Relaxed structures from a DFT study of SiH4 adsorbed on amorphous SiO2 with 2.1 OSiMe3 and 2.1 OH per nm²

They can include metastable forms and reference structures, such as a clean host or a free molecule. Learned potentials proposed many of the starting structures, and made any amorphous part.

A slab (C9H40O60Si33), relaxed in r2SCAN+rVV10 with the first 34 atoms held:
142
Lattice="12.0481 0 0 -0.1842 12.0409 0 0 0 31" pbc="T T F"
H 6.495 8.504 5
H 1.397 2.37 5.221
H 5.891 4.253 5.189
H 11.44 11.547 5.236
O 0.269 11.591 5.618
O 0.771 2.226 5.933
O 8.161 3.645 6.092
H 10.633 4.226 6.212
Si 6.606 3.958 6.436
Si 6.571 8.685 6.449
Si 0.771 0.764 6.654
O 7.192 10.182 6.744
H 2.94 4.14 6.884
Si 9.444 3.98 7.027
O 5.941 2.668 7.147
O 7.549 7.546 7.092
O 5.076 8.57 7.086
O 2.237 0.405 7.21
O 6.488 5.182 7.481
O 9.145 0.083 7.704
O 11.695 0.874 7.784
O 9.067 5.368 7.81
O 3.884 10.753 7.875
O 9.703 2.679 7.951
Si 7.654 6.183 7.968
Si 7.948 10.878 8
Si 3.326 0.06 8.346
Si 10.2 1.178 8.301
Si 4.285 9.267 8.312
O 8.806 9.659 8.647
O 2.967 8.441 8.835
O 6.863 11.426 9.101
O 5.329 9.28 9.562
O 2.308 11.819 9.685
Si 3.012 4.294 8.33
O 3.017 5.891 8.446
O 4.474 1.163 8.662
Si 5.366 2.516 8.67
O 4.382 3.745 8.989
O 1.804 3.598 9.161
O 7.327 6.432 9.533
Si 2.853 7.015 9.564
O 6.528 2.628 9.817
O 10.327 1.084 9.907
Si 9.206 9.472 10.21
O 1.41 6.777 10.263
O 10.691 10.011 10.462
O 11.736 3.239 10.566
O 4.144 7.017 10.561
Si 1.303 3.309 10.679
O 9.007 7.967 10.727
Si 7.101 11.476 10.699
O 9.044 3.16 10.794
Si 10.453 2.338 10.939
Si 4.964 8.39 10.905
Si 7.601 2.442 11.023
Si 7.665 7.079 10.971
Si 2.015 0.289 11.141
O 7.908 0.857 11.091
O 8.195 10.37 11.101
O 1.982 1.923 11.223
O 0.324 11.827 11.364
O 6.411 7.995 11.494
O 1.682 4.576 11.649
Si 1.155 6.122 11.731
O 5.844 11.237 11.686
O 3.95 9.233 11.839
Si 11.422 10.601 11.776
O 7.948 6.024 12.147
O 11.686 6.175 12.301
O 0.257 9.359 12.307
O 2.761 11.612 12.267
O 10.715 1.807 12.436
O 7.133 2.792 12.543
O 1.942 7.182 12.701
O 10.332 11.218 12.833
Si 3.358 10.255 12.943
H 4.922 5.765 13.108
Si 1.145 8.469 13.333
Si 5.945 11.214 13.329
H 8.002 10.334 13.39
Si 10.294 0.671 13.5
Si 8.246 6.335 13.736
O 6.202 0.69 13.841
Si 7.352 1.821 13.842
Si 11.233 6.554 13.844
O 9.707 7.047 13.813
O 7.15 10.246 13.838
O 8.743 0.98 13.865
O 2.268 9.493 13.875
O 4.572 10.637 13.928
H 7.082 8.258 14.125
O 7.134 7.323 14.371
O 0.092 7.827 14.374
Si 4.422 6.022 14.478
O 8.375 4.988 14.585
H 3.112 5.338 14.638
H 4.238 7.469 14.727
O 11.182 0.749 14.828
H 7.679 4.347 14.784
O 11.512 5.3 14.783
O 7.131 2.687 15.183
H 10.502 9.69 15.274
H 4.21 1.7 15.489
H 5.35 5.442 15.478
H 0.49 2.589 15.614
H 1.881 3.67 15.561
H 1.308 10.871 15.621
H 9.093 10.57 15.878
C 1 3.395 16.144
H 4.17 3.359 16.106
C 10.146 10.344 16.073
Si 11.174 11.891 16.226
C 4.505 2.343 16.322
Si 11.926 4.861 16.327
H 1.704 0.392 16.416
C 0.932 11.512 16.42
H 6.092 11.831 16.52
Si 6.336 2.27 16.613
H 1.663 6.555 16.627
H 9.808 3.671 16.668
H 7.895 0.351 16.941
H 10.185 9.771 17.003
C 6.83 0.537 17.092
H 1.347 3.014 17.108
H 3.969 2.001 17.211
C 10.349 4.445 17.216
C 0.754 6.277 17.164
H 0.119 7.164 17.22
H 9.694 5.318 17.269
H 1.119 10.999 17.367
H 9.783 1.306 17.489
H 6.755 4.534 17.502
C 10.773 0.881 17.662
H 11.455 1.708 17.858
C 6.873 3.516 17.878
H 6.617 0.364 18.15
H 7.918 3.386 18.162
H 10.53 4.089 18.233
H 1.036 6.001 18.183
H 10.719 0.269 18.567
H 6.264 3.42 18.781

A slab (C9H40O60Si33), relaxed in r2SCAN+rVV10 with the first 34 atoms held:
142
Lattice="12.0481 0 0 -0.1842 12.0409 0 0 0 31" pbc="T T F"
H 6.495 8.504 5
H 1.397 2.37 5.221
H 5.891 4.253 5.189
H 11.44 11.547 5.236
O 0.269 11.591 5.618
O 0.771 2.226 5.933
O 8.161 3.645 6.092
H 10.633 4.226 6.212
Si 6.606 3.958 6.436
Si 6.571 8.685 6.449
Si 0.771 0.764 6.654
O 7.192 10.182 6.744
H 2.94 4.14 6.884
Si 9.444 3.98 7.027
O 5.941 2.668 7.147
O 7.549 7.546 7.092
O 5.076 8.57 7.086
O 2.237 0.405 7.21
O 6.488 5.182 7.481
O 9.145 0.083 7.704
O 11.695 0.874 7.784
O 9.067 5.368 7.81
O 3.884 10.753 7.875
O 9.703 2.679 7.951
Si 7.654 6.183 7.968
Si 7.948 10.878 8
Si 3.326 0.06 8.346
Si 10.2 1.178 8.301
Si 4.285 9.267 8.312
O 8.806 9.659 8.647
O 2.967 8.441 8.835
O 6.863 11.426 9.101
O 5.329 9.28 9.562
O 2.308 11.819 9.685
Si 3.011 4.294 8.33
O 3.014 5.891 8.447
O 4.474 1.163 8.662
Si 5.365 2.517 8.67
O 4.382 3.746 8.989
O 1.804 3.597 9.161
O 7.326 6.432 9.533
Si 2.852 7.016 9.565
O 6.527 2.627 9.818
O 10.327 1.084 9.907
Si 9.206 9.472 10.209
O 1.409 6.779 10.266
O 10.692 10.011 10.46
O 11.735 3.241 10.566
O 4.143 7.018 10.562
Si 1.303 3.309 10.679
O 9.007 7.967 10.727
Si 7.101 11.475 10.699
O 9.043 3.159 10.794
Si 10.453 2.339 10.939
Si 4.963 8.391 10.905
Si 7.6 2.441 11.024
Si 7.664 7.08 10.971
Si 2.015 0.289 11.141
O 7.908 0.856 11.092
O 8.196 10.37 11.1
O 1.98 1.922 11.223
O 0.325 11.824 11.365
O 6.41 7.996 11.494
O 1.683 4.576 11.648
Si 1.156 6.122 11.734
O 5.843 11.234 11.685
O 3.948 9.232 11.839
Si 11.421 10.6 11.775
O 7.947 6.024 12.147
O 11.687 6.171 12.307
O 0.251 9.356 12.309
O 2.763 11.614 12.266
O 10.716 1.808 12.434
O 7.134 2.792 12.544
O 1.941 7.183 12.703
O 10.329 11.218 12.829
Si 3.357 10.256 12.943
H 4.902 5.763 13.12
Si 1.142 8.47 13.336
Si 5.945 11.211 13.328
H 8.001 10.33 13.387
Si 10.295 0.67 13.498
Si 8.244 6.334 13.736
O 6.205 0.687 13.838
Si 7.353 1.819 13.843
Si 11.232 6.552 13.848
O 9.706 7.045 13.814
O 7.15 10.242 13.836
O 8.745 0.981 13.867
O 2.264 9.498 13.875
O 4.572 10.636 13.928
H 7.081 8.257 14.125
O 7.133 7.322 14.371
O 0.091 7.827 14.378
Si 4.411 6.036 14.49
O 8.371 4.985 14.583
H 3.098 5.361 14.664
H 4.239 7.487 14.726
O 11.188 0.744 14.823
H 7.673 4.348 14.785
O 11.51 5.3 14.791
O 7.128 2.681 15.186
H 10.473 9.693 15.267
H 4.197 1.678 15.44
H 5.341 5.459 15.49
H 0.466 2.59 15.648
H 1.862 3.664 15.607
H 1.285 10.856 15.661
H 9.064 10.582 15.859
H 4.151 3.354 16.007
C 10.114 10.349 16.062
C 0.973 3.396 16.18
Si 11.149 11.89 16.227
C 4.475 2.344 16.26
Si 11.905 4.869 16.342
H 1.679 0.377 16.456
C 0.901 11.5 16.453
H 6.076 11.832 16.5
Si 6.298 2.271 16.598
H 1.643 6.564 16.626
H 9.772 3.703 16.674
H 7.847 0.36 17.023
H 10.141 9.776 16.993
C 6.774 0.541 17.104
H 3.915 2.031 17.145
H 1.305 3.019 17.15
C 10.319 4.471 17.223
C 0.74 6.284 17.173
H 0.107 7.172 17.239
H 9.673 5.351 17.274
H 9.75 1.34 17.431
H 1.069 10.988 17.404
H 6.694 4.541 17.484
C 10.721 0.89 17.645
H 11.414 1.702 17.87
C 6.808 3.524 17.868
H 6.493 0.368 18.147
H 7.848 3.398 18.171
H 10.493 4.114 18.241
H 1.037 6.006 18.188
H 10.615 0.28 18.546
H 6.183 3.431 18.76

A slab (C9H40O60Si33), relaxed in r2SCAN+rVV10 with the first 34 atoms held:
142
Lattice="12.0481 0 0 -0.1842 12.0409 0 0 0 31" pbc="T T F"
H 6.495 8.504 5
H 1.397 2.37 5.221
H 5.891 4.253 5.189
H 11.44 11.547 5.236
O 0.269 11.591 5.618
O 0.771 2.226 5.933
O 8.161 3.645 6.092
H 10.633 4.226 6.212
Si 6.606 3.958 6.436
Si 6.571 8.685 6.449
Si 0.771 0.764 6.654
O 7.192 10.182 6.744
H 2.94 4.14 6.884
Si 9.444 3.98 7.027
O 5.941 2.668 7.147
O 7.549 7.546 7.092
O 5.076 8.57 7.086
O 2.237 0.405 7.21
O 6.488 5.182 7.481
O 9.145 0.083 7.704
O 11.695 0.874 7.784
O 9.067 5.368 7.81
O 3.884 10.753 7.875
O 9.703 2.679 7.951
Si 7.654 6.183 7.968
Si 7.948 10.878 8
Si 3.326 0.06 8.346
Si 10.2 1.178 8.301
Si 4.285 9.267 8.312
O 8.806 9.659 8.647
O 2.967 8.441 8.835
O 6.863 11.426 9.101
O 5.329 9.28 9.562
O 2.308 11.819 9.685
Si 3.014 4.298 8.331
O 3.028 5.894 8.451
O 4.474 1.161 8.661
Si 5.365 2.513 8.668
O 4.381 3.741 8.991
O 1.801 3.613 9.164
O 7.323 6.437 9.531
Si 2.86 7.017 9.569
O 6.534 2.615 9.806
O 10.336 1.092 9.906
Si 9.204 9.47 10.208
O 1.419 6.782 10.272
O 10.686 10.019 10.451
O 11.734 3.254 10.57
O 4.146 7.022 10.571
Si 1.301 3.322 10.682
O 9.011 7.963 10.724
Si 7.102 11.474 10.701
O 9.042 3.16 10.801
Si 10.456 2.345 10.941
Si 4.969 8.395 10.911
Si 7.603 2.428 11.013
Si 7.669 7.077 10.97
Si 2.013 0.299 11.136
O 7.934 0.848 11.077
O 8.181 10.353 11.102
O 1.98 1.933 11.218
O 0.324 11.835 11.361
O 6.413 7.987 11.505
O 1.685 4.582 11.659
Si 1.165 6.132 11.743
O 5.849 11.263 11.701
O 3.959 9.246 11.842
Si 11.419 10.608 11.764
O 7.964 6.008 12.13
O 11.693 6.189 12.304
O 0.258 9.364 12.284
O 2.768 11.633 12.259
O 10.724 1.81 12.434
O 7.1 2.761 12.521
O 1.945 7.191 12.719
O 10.319 11.222 12.811
Si 3.357 10.275 12.937
Si 1.145 8.49 13.327
H 7.963 10.248 13.334
Si 5.948 11.215 13.347
Si 10.291 0.67 13.491
Si 8.306 6.251 13.719
Si 7.345 1.822 13.843
Si 11.247 6.578 13.846
O 9.716 7.061 13.801
O 7.138 10.223 13.835
O 6.211 0.681 13.891
O 8.747 1.008 13.87
O 2.256 9.526 13.865
O 4.562 10.651 13.934
H 4.344 3.722 14.12
H 7.005 8.034 14.208
O 7.138 7.107 14.444
O 0.085 7.867 14.372
O 8.588 4.877 14.48
H 5.322 5.146 14.514
H 7.946 4.186 14.708
O 11.185 0.718 14.815
O 11.562 5.338 14.793
C 4.762 4.31 14.942
H 4.27 7.722 14.95
O 7.148 2.749 15.146
H 10.443 9.674 15.256
H 1.896 3.518 15.44
H 3.928 4.74 15.503
H 0.418 2.57 15.585
H 9.005 10.552 15.795
H 1.221 10.858 15.793
H 4.463 1.217 15.897
C 10.049 10.329 16.035
C 1.022 3.337 16.071
Si 5.828 3.278 16.061
Si 11.058 11.881 16.237
Si 0.05 4.903 16.299
H 1.987 6.432 16.274
Si 4.583 8.222 16.308
H 5.809 9.053 16.286
H 1.579 0.37 16.613
C 0.796 11.498 16.569
C 4.915 1.794 16.706
H 3.446 9.031 16.813
H 9.922 3.933 16.924
H 1.378 2.942 17.027
H 7.112 5.152 17.017
C 1.158 6.247 16.963
H 10.05 9.759 16.969
H 0.628 7.192 17.096
H 4.791 7.064 17.213
H 5.576 1.128 17.265
H 9.495 1.216 17.308
H 4.115 2.112 17.381
C 6.579 4.289 17.422
C 10.594 4.67 17.368
H 10.039 5.607 17.452
H 0.913 10.976 17.523
C 10.509 0.905 17.575
H 11.1 1.806 17.743
H 1.587 5.96 17.927
H 7.285 3.699 18.01
H 5.806 4.664 18.098
H 10.851 4.339 18.377
H 10.452 0.358 18.52

A slab (C9H40O60Si33), relaxed in r2SCAN+rVV10 with the first 34 atoms held:
142
Lattice="12.0481 0 0 -0.1842 12.0409 0 0 0 31" pbc="T T F"
H 6.495 8.504 5
H 1.397 2.37 5.221
H 5.891 4.253 5.189
H 11.44 11.547 5.236
O 0.269 11.591 5.618
O 0.771 2.226 5.933
O 8.161 3.645 6.092
H 10.633 4.226 6.212
Si 6.606 3.958 6.436
Si 6.571 8.685 6.449
Si 0.771 0.764 6.654
O 7.192 10.182 6.744
H 2.94 4.14 6.884
Si 9.444 3.98 7.027
O 5.941 2.668 7.147
O 7.549 7.546 7.092
O 5.076 8.57 7.086
O 2.237 0.405 7.21
O 6.488 5.182 7.481
O 9.145 0.083 7.704
O 11.695 0.874 7.784
O 9.067 5.368 7.81
O 3.884 10.753 7.875
O 9.703 2.679 7.951
Si 7.654 6.183 7.968
Si 7.948 10.878 8
Si 3.326 0.06 8.346
Si 10.2 1.178 8.301
Si 4.285 9.267 8.312
O 8.806 9.659 8.647
O 2.967 8.441 8.835
O 6.863 11.426 9.101
O 5.329 9.28 9.562
O 2.308 11.819 9.685
Si 3.014 4.298 8.331
O 3.028 5.894 8.451
O 4.474 1.161 8.661
Si 5.366 2.513 8.668
O 4.381 3.741 8.991
O 1.801 3.613 9.164
O 7.323 6.437 9.531
Si 2.86 7.017 9.569
O 6.533 2.616 9.808
O 10.335 1.091 9.906
Si 9.203 9.47 10.209
O 1.42 6.784 10.273
O 10.686 10.018 10.45
O 11.733 3.253 10.569
O 4.146 7.023 10.572
Si 1.3 3.322 10.682
O 9.011 7.963 10.725
Si 7.102 11.474 10.701
O 9.042 3.159 10.802
Si 10.455 2.343 10.941
Si 4.969 8.395 10.911
Si 7.603 2.428 11.014
Si 7.668 7.076 10.97
Si 2.013 0.3 11.135
O 7.933 0.848 11.077
O 8.182 10.354 11.103
O 1.981 1.933 11.218
O 0.322 11.837 11.357
O 6.413 7.986 11.506
O 1.683 4.583 11.659
Si 1.164 6.133 11.743
O 5.849 11.263 11.701
O 3.959 9.246 11.843
Si 11.422 10.607 11.761
O 7.961 6.005 12.13
O 11.69 6.194 12.299
O 0.269 9.366 12.274
O 2.766 11.632 12.259
O 10.724 1.807 12.433
O 7.102 2.761 12.525
O 1.944 7.188 12.723
O 10.325 11.218 12.813
Si 3.356 10.275 12.937
Si 1.145 8.491 13.324
H 7.961 10.244 13.335
Si 5.948 11.214 13.347
Si 10.294 0.666 13.489
Si 8.305 6.244 13.719
Si 7.35 1.818 13.844
Si 11.245 6.583 13.841
O 9.712 7.06 13.799
O 7.135 10.219 13.835
O 6.213 0.68 13.891
O 8.749 0.998 13.865
O 2.257 9.525 13.866
O 4.56 10.654 13.934
H 4.364 3.735 14.145
H 6.998 8.021 14.211
O 7.135 7.094 14.449
O 0.078 7.876 14.364
O 8.595 4.871 14.478
H 5.341 5.151 14.565
H 7.958 4.179 14.714
O 11.187 0.72 14.814
O 11.566 5.345 14.789
C 4.78 4.308 14.978
H 4.3 7.724 14.964
O 7.162 2.741 15.151
H 10.451 9.682 15.27
H 1.908 3.497 15.377
H 3.944 4.726 15.545
H 0.418 2.575 15.557
H 9.013 10.558 15.813
H 1.226 10.863 15.802
H 4.463 1.208 15.894
C 1.045 3.333 16.028
C 10.058 10.338 16.05
Si 5.846 3.256 16.078
H 2.075 6.396 16.154
Si 11.065 11.893 16.241
Si 0.108 4.917 16.275
Si 4.599 8.241 16.319
H 5.818 9.081 16.294
H 1.588 0.387 16.597
C 0.805 11.514 16.571
C 4.935 1.763 16.706
H 3.454 9.047 16.808
C 1.27 6.245 16.879
H 1.415 2.934 16.977
H 9.983 4.004 16.987
H 0.77 7.205 17.017
H 10.064 9.77 16.985
H 7.147 5.107 17.054
H 5.604 1.08 17.235
H 4.813 7.095 17.238
H 9.505 1.239 17.302
H 4.151 2.069 17.404
C 10.691 4.723 17.404
C 6.602 4.247 17.452
H 10.165 5.676 17.508
H 0.926 11.007 17.532
C 10.518 0.927 17.572
H 11.111 1.828 17.734
H 1.728 5.962 17.83
H 7.301 3.644 18.037
H 5.834 4.627 18.128
H 10.977 4.387 18.404
H 10.459 0.389 18.521
